Relaxed structures: In0.8125Al0.1875Sb/In0.875Al0.125Sb on InSb(001)

Each layer is strained to the substrate's lattice, and an alloy is one quasirandom cell.

A superlattice of the two layers (Al8In40Sb48), relaxed in r2SCAN:
96
Lattice="9.2306 0 0 0 9.2306 0 0 0 38.4152" pbc="T T T"
Al 4.632 4.631 0.808
In 9.212 4.629 0.801
In 4.632 9.218 0.805
In 9.209 9.216 0.803
Sb 2.393 4.618 2.3
Sb 2.314 0.001 2.401
Sb 6.836 4.701 2.378
Sb 6.91 9.143 2.478
In 2.343 2.343 3.974
In 6.891 2.337 3.971
In 2.337 6.891 3.977
Al 6.89 6.891 3.974
Sb 0.001 2.314 5.546
Sb 9.143 6.91 5.469
Sb 4.618 2.394 5.649
Sb 4.701 6.836 5.571
Al 4.631 4.632 7.144
In 9.218 4.632 7.142
In 4.629 9.212 7.146
In 9.215 9.209 7.142
Sb 2.395 4.626 8.663
Sb 6.836 4.615 8.687
Sb 6.914 0 8.789
Sb 2.315 9.223 8.764
In 2.342 2.342 10.362
In 6.892 2.341 10.367
In 2.341 6.891 10.356
In 6.89 6.89 10.362
Sb 0.001 6.915 11.935
Sb 9.223 2.315 11.961
Sb 4.615 6.837 12.036
Sb 4.626 2.394 12.059
Al 4.632 4.63 13.574
In 9.211 4.629 13.577
In 4.632 9.217 13.582
In 9.209 9.216 13.584
Sb 2.396 4.618 15.069
Sb 6.832 4.702 15.147
Sb 2.316 0.001 15.18
Sb 6.908 9.143 15.257
In 2.347 2.348 16.747
In 6.887 2.342 16.744
In 2.341 6.887 16.75
Al 6.886 6.886 16.747
Sb 9.143 6.899 18.233
Sb 0.001 2.326 18.309
Sb 4.618 2.397 18.429
Sb 4.701 6.833 18.351
Al 4.63 4.632 19.932
In 9.217 4.633 19.923
In 4.628 9.212 19.922
In 9.216 9.21 19.88
Sb 6.934 0.001 21.538
Sb 2.392 4.625 21.452
Sb 6.839 4.615 21.476
Sb 2.296 9.222 21.514
In 2.319 2.324 23.131
In 6.913 2.324 23.136
In 2.318 6.907 23.126
In 6.913 6.907 23.131
Sb 0 6.915 24.743
Sb 4.625 2.305 24.786
Sb 9.222 2.316 24.767
Sb 4.615 6.926 24.761
In 4.636 4.63 26.396
In 9.21 4.629 26.393
In 4.635 9.217 26.403
In 9.211 9.216 26.399
Sb 2.316 0 28.005
Sb 2.306 4.615 27.983
Sb 6.924 4.703 28.063
Sb 6.913 9.143 28.083
In 2.326 2.319 29.616
In 6.907 2.318 29.613
In 2.324 6.911 29.617
Al 6.909 6.911 29.616
Sb 9.145 6.93 31.129
Sb 0.001 2.298 31.207
Sb 4.702 6.84 31.193
Sb 4.617 2.391 31.271
Al 4.631 4.632 32.768
In 9.218 4.634 32.78
In 4.629 9.212 32.779
In 9.216 9.21 32.814
Sb 2.399 4.626 34.296
Sb 6.832 4.615 34.32
Sb 6.903 0.001 34.438
Sb 2.326 9.223 34.413
In 2.346 2.345 36.003
In 6.887 2.345 36.009
In 2.346 6.887 35.997
In 6.886 6.886 36.003
Sb 9.223 2.317 37.596
Sb 0.001 6.913 37.571
Sb 4.626 2.402 37.707
Sb 4.615 6.83 37.683
